Relaxed surfaces of ScV3O9 (P21)

Miller indices refer to the conventional cell with roughly a = 4.9 Å, b = 7.2 Å, c = 7.7 Å, beta = 92.0°. A slab's termination, or an adsorbate's site, needn't be the most stable one. Unless it was free, the lattice is the bulk crystal's, which may come from another functional.

A (10-2) slab (72 O, 8 Sc and 24 V atoms), relaxed in r2SCAN+rVV10:
104
Lattice="7.1718 0 0 0 12.04 0 0 0 28.2431" pbc="T T F"
O 3.319 3.206 6.59
O 3.395 0.049 6.931
V 2.97 3.37 8.104
O 1.175 3.27 8.221
O 4.278 7.954 8.25
V 3.739 0.111 8.449
O 3.134 5.175 8.431
O 5.496 11.911 8.483
O 5.732 4.231 8.669
O 3.572 1.874 8.903
Sc 4.94 6.118 8.903
O 1.331 0.27 8.96
O 0.216 10.023 8.977
O 3.289 10.414 9.083
V 7.01 3.332 9.349
O 6.814 6.937 9.514
O 1.92 7.994 9.501
V 7.028 11.869 9.45
V 3.794 8.866 9.593
O 6.57 1.785 9.748
V 0.307 8.552 9.808
Sc 1.96 5.855 10.017
O 5.4 9.182 10.193
O 3.924 6.761 10.503
O 3.168 4.217 10.744
O 0.513 4.265 10.674
O 6.875 11.559 11.172
O 4.283 11.607 11.381
O 0.421 8.843 11.555
O 3.317 8.939 11.608
O 5.459 3.488 11.838
O 1.719 6.653 11.917
Sc 5.494 9.965 12.086
O 3.296 1.963 12.196
V 3.864 3.707 12.159
O 0.508 1.919 12.252
V 3.903 7.178 12.315
O 5.518 7.788 12.504
V 0.19 7.075 12.614
O 1.97 11.694 12.586
V 3.886 0.442 12.736
V 0.244 3.719 12.674
V 0.4 0.309 12.84
O 4.033 5.571 12.763
O 6.779 5.505 12.87
O 1.788 4.037 12.986
Sc 1.97 9.613 13.07
O 5.521 0.836 13.225
O 7.015 10.545 13.507
O 4.089 10.495 13.652
O 3.212 7.895 13.922
O 0.627 7.82 14.026
O 4.213 3.358 14.217
O 6.797 3.282 14.321
O 0.504 0.682 14.591
O 3.43 0.632 14.736
O 1.935 10.342 15.018
Sc 5.556 1.565 15.173
O 5.374 7.141 15.257
O 3.193 5.672 15.373
V 3.986 10.869 15.403
O 0.447 5.606 15.481
V 0.3 10.735 15.507
V 3.776 4.102 15.629
V 3.83 7.458 15.569
O 1.932 3.39 15.739
O 5.556 11.524 15.657
V 0.317 4 15.928
O 6.882 9.214 16.047
O 4.094 9.259 15.991
V 0.278 7.47 16.085
Sc 1.908 1.212 16.157
O 5.305 4.524 16.326
O 1.873 7.689 16.405
O 6.903 2.238 16.635
O 4.007 2.334 16.688
O 0.697 11.611 16.862
O 3.289 11.659 17.072
O 6.754 6.96 17.499
O 4.099 6.913 17.569
O 0.338 4.416 17.74
O 1.814 1.995 18.05
Sc 5.546 5.323 18.226
V 3.893 2.625 18.435
O 2.984 9.392 18.495
V 0.208 2.312 18.65
O 5.506 3.183 18.742
O 3.228 4.241 18.729
V 3.442 11.348 18.793
V 3.424 7.846 18.894
O 6.875 0.763 19.161
O 3.802 1.154 19.267
Sc 1.354 5.06 19.34
O 7.158 9.303 19.34
O 4.917 10.907 19.283
O 2.146 6.947 19.574
O 6.72 6.002 19.812
V 0.153 11.067 19.794
O 1.911 11.307 19.76
O 0.692 3.223 19.993
O 4.761 7.907 20.022
V 6.556 7.808 20.139
O 6.981 11.128 21.312
O 6.905 7.971 21.653

A (10-2) slab (72 O, 8 Sc and 24 V atoms), relaxed in r2SCAN+rVV10:
104
Lattice="7.1718 0 0 0 12.04 0 0 0 26.7645" pbc="T T F"
O 4.141 4.102 7.485
O 6.626 4.11 7.475
O 3.3 1.406 7.742
O 0.181 1.424 7.794
O 1.746 11.453 8.034
O 0.274 6.641 8.114
Sc 5.37 2.405 8.181
O 5.296 8.021 8.182
O 3.207 6.58 8.289
O 5.337 0.23 8.522
O 6.796 10.03 8.488
V 0.194 11.832 8.548
O 3.791 10.059 8.596
V 3.622 11.905 8.585
O 1.783 4.261 8.674
V 3.49 4.96 8.746
V 7.097 5.082 8.713
V 3.835 8.309 8.85
V 0.091 8.385 8.885
Sc 1.827 2.231 9.021
O 1.715 8.553 8.995
O 5.425 5.43 9.345
O 3.965 3.048 9.713
O 6.766 2.964 9.738
O 0.495 0.325 10.121
O 3.129 0.386 10.092
O 4.126 7.949 10.516
O 6.735 7.957 10.504
O 0.369 5.205 10.797
O 3.313 5.231 10.785
O 1.797 2.922 11.066
Sc 5.408 6.178 11.246
V 0.175 3.366 11.305
O 5.384 11.734 11.396
V 3.894 3.442 11.469
O 0.483 10.261 11.628
O 3.184 10.289 11.592
O 5.43 4.102 11.764
O 1.834 7.959 11.868
V 3.91 0 11.986
V 0.215 0.176 12.093
O 4.034 1.826 12.052
O 6.808 1.828 12.127
V 0.295 8.721 12.13
Sc 1.912 5.811 12.228
V 3.709 8.836 12.235
O 1.789 0.364 12.407
O 5.389 9.137 12.506
O 3.968 6.814 12.829
O 6.83 6.772 12.82
O 0.567 4.129 13.11
O 3.147 4.159 13.087
O 4.153 11.637 13.655
O 6.733 11.607 13.677
O 0.382 8.952 13.935
O 3.244 8.994 13.944
O 1.803 6.629 14.259
O 5.375 3.362 14.358
V 0.123 6.93 14.53
Sc 5.498 9.955 14.536
O 3.222 1.898 14.638
V 3.881 7.045 14.635
O 0.448 1.899 14.712
V 3.801 3.55 14.672
V 0.324 3.726 14.778
O 5.42 7.807 14.897
O 1.844 11.664 15.001
O 4.069 5.505 15.137
O 6.77 5.477 15.172
V 0.308 0.284 15.295
O 1.798 4.032 15.368
V 3.761 0.36 15.459
Sc 1.822 9.588 15.519
O 5.383 0.804 15.699
O 6.899 10.535 15.979
O 3.955 10.561 15.968
O 0.541 7.816 16.248
O 3.149 7.809 16.261
O 4.081 3.401 16.643
O 6.715 3.34 16.672
O 3.18 0.762 17.027
O 0.379 0.678 17.052
O 1.839 10.336 17.42
Sc 5.413 1.495 17.744
O 5.301 7.212 17.77
V 3.676 7.381 17.879
V 0.249 7.457 17.914
V 7.075 10.806 18.018
V 3.511 10.684 18.051
O 5.369 11.505 18.091
O 1.751 3.496 18.243
V 0.036 3.861 18.18
V 3.78 3.934 18.216
O 0.205 5.707 18.169
O 3.21 5.736 18.276
O 6.793 9.186 18.475
Sc 1.784 1.321 18.584
O 1.71 7.744 18.583
O 5.332 4.313 18.731
O 3.86 9.125 18.65
O 3.767 2.302 18.97
O 6.885 2.319 19.022
O 0.555 11.664 19.28
O 3.04 11.655 19.289

A (10-2) slab (108 O, 12 Sc and 36 V atoms), relaxed in r2SCAN+rVV10 with the first 52 atoms held:
156
Lattice="7.1718 0 0 0 12.04 0 0 0 32.9102" pbc="T T F"
O 4.063 11.641 13.62
O 6.695 11.581 13.596
O 3.235 8.941 13.923
O 0.36 8.975 13.908
O 1.765 6.62 14.299
O 5.317 3.398 14.398
Sc 5.408 9.976 14.416
O 3.131 1.96 14.649
V 3.851 7.15 14.636
O 0.43 1.902 14.653
V 0.123 6.987 14.693
V 3.8 3.739 14.794
O 5.389 7.847 14.873
V 0.214 3.712 15.044
O 1.803 11.644 14.964
V 3.709 0.464 15.144
V 0.266 0.301 15.202
O 4.015 5.55 15.184
O 6.717 5.492 15.189
O 1.731 4.053 15.439
Sc 1.822 9.516 15.421
O 5.351 0.832 15.538
O 3.946 10.517 15.929
O 6.821 10.55 15.915
O 0.478 7.851 16.218
O 3.109 7.911 16.242
O 4.063 3.326 16.692
O 6.695 3.267 16.669
O 3.235 0.627 16.996
O 0.36 0.661 16.981
O 1.765 10.345 17.372
Sc 5.408 1.661 17.489
O 5.317 7.124 17.471
O 0.43 5.628 17.726
O 3.131 5.686 17.722
V 3.851 10.876 17.709
V 0.123 10.713 17.766
V 3.8 7.465 17.867
O 5.389 11.573 17.946
O 1.803 3.33 18.037
V 0.214 7.438 18.116
V 3.709 4.19 18.217
V 0.266 4.027 18.274
O 6.717 9.217 18.261
O 4.015 9.275 18.257
Sc 1.822 1.202 18.494
O 1.731 7.779 18.512
O 5.351 4.558 18.611
O 3.946 2.202 19.002
O 6.821 2.236 18.987
O 0.478 11.577 19.291
O 3.109 11.637 19.315
O 4.137 4.082 7.517
O 6.625 4.112 7.5
O 3.107 1.363 7.74
O 0.138 1.376 7.782
O 1.681 11.355 8.007
O 0.246 6.611 8.197
O 5.265 7.991 8.153
Sc 5.481 2.452 8.28
O 3.174 6.567 8.257
O 5.246 0.242 8.485
O 6.72 10.008 8.473
V 0.148 11.763 8.511
V 3.543 11.952 8.533
O 3.76 10.037 8.556
O 1.784 4.265 8.719
V 3.488 4.971 8.746
V 7.068 5.031 8.795
V 3.811 8.32 8.81
V 0.058 8.348 8.885
O 1.675 8.558 8.989
Sc 1.648 2.259 9.1
O 5.37 5.417 9.392
O 6.813 3.032 9.741
O 3.968 2.996 9.774
O 0.442 0.299 10.085
O 3.053 0.407 10.09
O 4.098 7.934 10.498
O 6.699 7.933 10.499
O 0.323 5.218 10.839
O 3.229 5.202 10.837
O 1.769 2.917 11.139
Sc 5.467 6.202 11.32
O 5.312 11.753 11.332
V 3.823 3.564 11.434
V 0.179 3.381 11.54
O 0.423 10.23 11.584
O 3.136 10.273 11.577
V 3.838 0.143 11.836
O 5.373 4.109 11.8
O 1.823 7.948 11.855
V 0.177 0.115 12.009
O 3.977 1.824 12.093
O 6.747 1.795 12.076
V 0.276 8.676 12.129
V 3.677 8.829 12.127
Sc 1.782 5.829 12.327
O 1.734 0.337 12.363
O 5.346 9.154 12.462
O 6.847 6.823 12.83
O 3.95 6.796 12.854
O 0.486 4.109 13.135
O 3.113 4.172 13.18
O 6.699 7.006 19.73
O 4.072 7.068 19.775
O 0.364 4.382 20.056
O 3.261 4.354 20.08
O 1.76 2.024 20.448
O 5.32 10.84 20.547
Sc 5.368 5.348 20.583
V 0.091 2.349 20.783
V 3.862 2.501 20.782
O 0.391 9.353 20.818
O 3.161 9.383 20.834
V 3.763 11.063 20.902
O 5.409 3.23 21.055
O 1.787 7.068 21.11
V 0.252 11.034 21.074
O 4.009 0.948 21.326
O 6.722 0.904 21.333
V 3.765 7.797 21.37
V 0.237 7.613 21.477
Sc 1.881 4.975 21.591
O 1.727 11.464 21.578
O 5.355 8.26 21.772
O 3.909 5.96 22.071
O 6.815 5.976 22.073
O 0.512 3.243 22.412
O 3.113 3.245 22.412
O 6.639 10.771 22.821
O 4.028 10.879 22.826
O 0.382 8.181 23.137
O 3.227 8.145 23.17
O 1.784 5.76 23.518
Sc 5.234 8.919 23.81
O 5.26 2.62 23.921
V 3.644 2.829 24.025
V 0.225 2.857 24.1
V 3.482 6.146 24.116
V 7.074 6.206 24.164
O 5.37 6.913 24.191
O 0.174 1.14 24.355
O 3.134 1.17 24.437
O 1.66 10.936 24.425
V 7.129 11.266 24.377
V 3.734 11.454 24.399
Sc 1.895 8.726 24.63
O 3.832 4.567 24.713
O 6.76 4.611 24.654
O 1.679 3.186 24.757
O 5.267 11.863 24.903
O 3.724 9.801 25.129
O 6.693 9.815 25.17
O 0.551 7.095 25.394
O 3.039 7.066 25.41
